Relaxed crystal structures

Zn2Sn2AsP3 (C2), relaxed in r2SCAN:
{"group": "C2", "cell": {"a": 12.781, "b": 5.695, "c": 5.71, "beta": 116.55}, "sites": [["Zn", "4c", 0.1293, 0, 0.8695], ["Sn", "4c", 0.1256, 0.512, 0.379], ["As", "2a", 0, 0.229, 0], ["P", "2b", 0, 0.7797, 0.5], ["P", "4c", 0.2501, 0.2582, 0.7693]]}

Mg2Sn2AsP3 (C2), relaxed in r2SCAN:
{"group": "C2", "cell": {"a": 13.025, "b": 5.932, "c": 5.961, "beta": 117.05}, "sites": [["Mg", "4c", 0.1287, 0, 0.8707], ["Sn", "4c", 0.1258, 0.4899, 0.3793], ["As", "2a", 0, 0.7475, 0], ["P", "2b", 0, 0.2463, 0.5], ["P", "4c", 0.2497, 0.2422, 0.2558]]}
